Relaxed surfaces of Fe2Co5Ge (Pbam)

Miller indices refer to the conventional cell with roughly a = 4.9 Å, b = 9.8 Å, c = 3.8 Å. A slab's termination, or an adsorbate's site, needn't be the most stable one. Unless it was free, the lattice is the bulk crystal's, which may come from another functional.

A (041) slab (60 Co, 24 Fe and 12 Ge atoms, net moment 171.7 μB), relaxed in r2SCAN:
96
Lattice="4.8637 0 0 0 18.3481 0 0 0 24.4431" pbc="T T F"
Ge 0.475 4.179 6.82
Ge 1.957 13.353 6.82
Fe 3.713 1.913 7.148
Fe 3.583 11.087 7.148
Co 1.324 1.918 7.208
Co 2.914 4.185 7.166
Co 2.856 8.729 7.219
Co 0.415 8.778 7.232
Co 1.108 11.092 7.208
Co 4.381 13.36 7.166
Co 4.439 17.903 7.219
Co 2.016 17.952 7.232
Fe 1.939 6.449 7.253
Co 4.37 6.48 7.257
Fe 0.493 15.623 7.253
Co 2.925 15.654 7.257
Co 2.792 0.828 9.145
Co 4.45 3.196 9.107
Co 4.504 10.002 9.145
Co 2.846 12.37 9.107
Ge 0.35 0.838 9.157
Fe 2.044 3.135 9.184
Co 0.578 5.401 9.171
Co 2.998 5.411 9.243
Co 1.294 7.697 9.195
Fe 3.75 7.699 9.174
Ge 2.082 10.012 9.157
Fe 0.388 12.309 9.184
Co 1.854 14.575 9.171
Co 4.298 14.585 9.243
Co 1.138 16.871 9.195
Fe 3.546 16.873 9.174
Co 3.045 8.926 11.13
Co 4.25 18.1 11.13
Co 0.821 2.038 11.197
Co 3.241 2.069 11.233
Fe 4.001 4.328 11.208
Co 1.534 4.369 11.222
Co 4.74 6.638 11.189
Ge 2.313 6.662 11.235
Fe 0.569 8.979 11.24
Co 1.61 11.212 11.197
Co 4.055 11.243 11.233
Co 0.898 13.543 11.222
Fe 3.295 13.502 11.208
Ge 0.119 15.836 11.235
Co 2.556 15.812 11.189
Fe 1.863 18.153 11.24
Fe 4.295 0.978 13.203
Ge 2.551 3.295 13.208
Fe 0.863 5.63 13.235
Co 3.329 5.588 13.221
Co 1.623 7.889 13.21
Co 4.042 7.92 13.246
Fe 3.001 10.152 13.203
Ge 4.745 12.469 13.208
Fe 1.569 14.804 13.235
Co 3.966 14.762 13.221
Co 0.809 17.063 13.21
Co 3.253 17.094 13.246
Co 1.819 1.032 13.313
Co 0.124 3.32 13.254
Co 0.613 10.206 13.313
Co 2.308 12.494 13.254
Co 3.57 2.261 15.248
Co 1.866 4.546 15.2
Co 3.725 11.435 15.248
Co 0.566 13.72 15.2
Fe 1.114 2.258 15.269
Co 4.286 4.556 15.272
Co 0.414 6.762 15.336
Fe 2.82 6.822 15.26
Co 2.072 9.129 15.298
Ge 4.514 9.12 15.286
Fe 1.318 11.432 15.269
Co 3.01 13.73 15.272
Co 2.018 15.936 15.336
Fe 4.476 15.996 15.26
Co 0.36 18.303 15.298
Ge 2.781 18.294 15.286
Co 2.007 1.228 17.224
Co 4.448 1.18 17.211
Co 0.493 3.477 17.186
Fe 2.924 3.508 17.19
Co 3.54 8.04 17.235
Co 0.425 10.402 17.224
Co 2.847 10.354 17.211
Co 1.938 12.651 17.186
Fe 4.371 12.682 17.19
Co 3.756 17.214 17.235
Co 1.95 5.772 17.277
Fe 1.151 8.044 17.295
Co 0.482 14.946 17.277
Fe 1.281 17.218 17.295
Ge 4.388 5.779 17.623
Ge 2.907 14.953 17.623

A (031) slab (50 Co, 20 Fe and 10 Ge atoms, net moment 141.7 μB), relaxed in r2SCAN with the first 29 atoms held:
80
Lattice="4.8637 0 0 0 15.1437 0 0 0 26.2396" pbc="T T F"
Co 3.298 3.71 11.043
Fe 0.82 3.767 11.113
Co 0 1.476 11.399
Ge 2.432 1.476 11.399
Fe 4.044 14.33 11.686
Co 1.566 14.386 11.756
Co 0.651 12.071 12.012
Co 3.082 12.079 12.022
Fe 1.612 9.82 12.348
Co 3.997 9.764 12.278
Ge 0 7.53 12.635
Co 2.432 7.53 12.635
Fe 3.252 5.239 12.922
Co 0.866 5.296 12.992
Co 1.781 2.981 13.248
Co 4.213 2.988 13.258
Co 3.298 0.673 13.514
Fe 0.82 0.73 13.584
Co 0 13.583 13.871
Ge 2.432 13.583 13.871
Co 1.566 11.349 14.227
Fe 4.044 11.292 14.157
Co 0.651 9.034 14.484
Co 3.082 9.042 14.493
Co 3.997 6.726 14.75
Fe 1.612 6.783 14.819
Ge 0 4.493 15.106
Co 2.432 4.493 15.106
Fe 3.252 2.202 15.393
Co 3.061 2.79 7.215
Co 0.619 2.849 7.297
Co 4.069 0.619 7.437
Fe 1.635 0.65 7.496
Ge 0.184 13.497 7.451
Co 2.619 13.583 7.745
Fe 3.466 11.337 8.006
Co 1.066 11.317 8.089
Co 1.879 9.09 8.407
Co 4.309 9.063 8.399
Ge 2.194 4.553 8.668
Fe 0.412 6.824 8.717
Co 2.856 6.874 8.719
Co 4.619 4.487 8.861
Fe 3.986 2.15 9.26
Co 1.536 2.254 9.317
Co 0.604 15.061 9.543
Co 3.02 15.094 9.606
Co 4.157 12.82 9.774
Fe 1.749 12.869 9.863
Co 2.572 10.561 10.146
Ge 0.129 10.577 10.185
Co 1.002 8.292 10.491
Fe 3.406 8.276 10.493
Co 1.811 5.976 10.763
Co 4.255 6.001 10.816
Co 0.848 2.258 15.496
Co 1.781 15.096 15.686
Co 4.204 15.134 15.719
Fe 0.906 12.842 16.022
Co 3.373 12.809 16.006
Ge 2.483 10.524 16.306
Co 0.068 10.553 16.353
Fe 4.085 8.263 16.637
Co 1.614 8.293 16.744
Co 0.641 5.988 16.895
Co 3.114 6.042 16.915
Co 3.91 3.695 17.24
Fe 1.518 3.738 17.337
Co 2.446 1.471 17.543
Ge 0.031 1.573 17.755
Fe 2.711 14.226 17.777
Co 0.292 14.291 17.795
Co 1.764 12.03 18.107
Co 4.219 12.029 18.1
Co 3.361 9.844 18.412
Fe 0.874 9.772 18.509
Co 4.822 7.465 18.776
Co 2.116 5.506 18.872
Fe 4.61 5.077 18.96
Ge 2.399 7.814 19.124

A (001) slab (30 Co, 12 Fe and 6 Ge atoms, net moment 84.6 μB), relaxed in r2SCAN with the first 16 atoms held:
48
Lattice="4.8637 0 0 0 9.5577 0 0 0 23.9288" pbc="T T F"
Co 3.298 1.133 10.986
Fe 0.82 1.223 10.986
Co 0.866 3.646 10.986
Fe 3.252 3.556 10.986
Co 3.997 5.912 10.986
Fe 1.612 6.002 10.986
Fe 4.044 8.335 10.986
Co 1.566 8.424 10.986
Co 0 0 12.943
Ge 2.432 0 12.943
Co 1.781 2.383 12.943
Co 4.213 2.396 12.943
Ge 0 4.779 12.943
Co 2.432 4.779 12.943
Co 0.651 7.162 12.943
Co 3.082 7.174 12.943
Co 3.263 1.141 7.066
Fe 0.79 1.197 7.128
Co 0.831 3.638 7.066
Fe 3.222 3.582 7.128
Co 4.032 5.92 7.066
Fe 1.642 5.975 7.128
Co 1.6 8.417 7.066
Fe 4.074 8.361 7.128
Co 0 0 9.028
Ge 2.432 0 9.035
Co 1.798 2.361 9.031
Co 4.23 2.418 9.031
Ge 0 4.779 9.035
Co 2.432 4.779 9.028
Co 0.634 7.14 9.031
Co 3.066 7.196 9.031
Co 3.257 1.133 14.928
Fe 0.793 1.195 14.883
Co 0.825 3.646 14.928
Fe 3.225 3.583 14.883
Co 4.039 5.911 14.928
Fe 1.639 5.974 14.883
Co 1.607 8.425 14.928
Fe 4.071 8.362 14.883
Co 1.697 2.405 16.735
Co 4.129 2.374 16.735
Co 0.734 7.183 16.735
Co 3.166 7.153 16.735
Co 0 0 16.863
Co 2.432 4.779 16.863
Ge 2.432 0 17.013
Ge 0 4.779 17.013

A (021) slab (40 Co, 16 Fe and 8 Ge atoms, net moment 115.8 μB), relaxed in r2SCAN:
64
Lattice="4.8637 0 0 0 12.3562 0 0 0 26.2626" pbc="T T F"
Co 2.832 4.218 7.235
Co 0.368 4.257 7.333
Fe 1.835 2.198 8.048
Co 4.259 2.191 7.975
Fe 0.363 8.395 8.019
Ge 1.791 6.222 8.121
Co 2.829 8.386 8.105
Ge 0.364 12.297 8.34
Co 4.236 6.204 8.514
Co 2.807 0.051 8.613
Co 1.252 10.257 9.288
Fe 3.667 10.283 9.272
Fe 3.7 4.027 9.406
Co 1.269 4.118 9.447
Co 0.557 1.859 10.136
Co 2.976 1.891 10.219
Co 1.828 8.064 10.169
Co 4.29 8.087 10.173
Co 2.791 5.967 10.728
Fe 0.342 5.919 10.844
Fe 1.946 12.087 10.846
Co 4.349 12.08 10.766
Co 4.725 3.677 11.632
Ge 0.164 9.921 11.601
Co 2.603 9.858 11.569
Ge 2.308 3.733 11.659
Co 1.528 1.545 12.396
Fe 3.996 1.478 12.387
Co 0.881 7.716 12.399
Fe 3.29 7.657 12.408
Co 1.669 5.51 13.125
Co 4.097 5.534 13.135
Co 0.766 11.682 13.128
Co 3.195 11.706 13.138
Co 3.336 3.315 13.866
Fe 0.867 3.382 13.876
Co 3.983 9.5 13.863
Fe 1.573 9.559 13.855
Ge 2.556 1.127 14.604
Co 0.139 1.183 14.63
Ge 4.7 7.295 14.662
Co 2.261 7.358 14.694
Fe 2.918 5.129 15.416
Fe 4.522 11.297 15.419
Co 0.514 5.136 15.497
Co 2.073 11.249 15.535
Co 1.887 2.969 16.043
Co 4.306 3.001 16.126
Co 0.573 9.129 16.09
Co 3.036 9.152 16.094
Co 3.595 0.742 16.816
Fe 1.163 0.833 16.857
Fe 1.196 6.933 16.991
Co 3.612 6.959 16.974
Co 2.057 4.809 17.65
Co 0.628 11.012 17.748
Ge 4.5 4.919 17.922
Ge 3.073 10.994 18.141
Fe 3.029 2.662 18.214
Co 2.034 8.83 18.158
Fe 4.5 8.821 18.244
Co 0.604 2.669 18.288
Co 4.496 0.603 18.93
Co 2.032 0.642 19.028
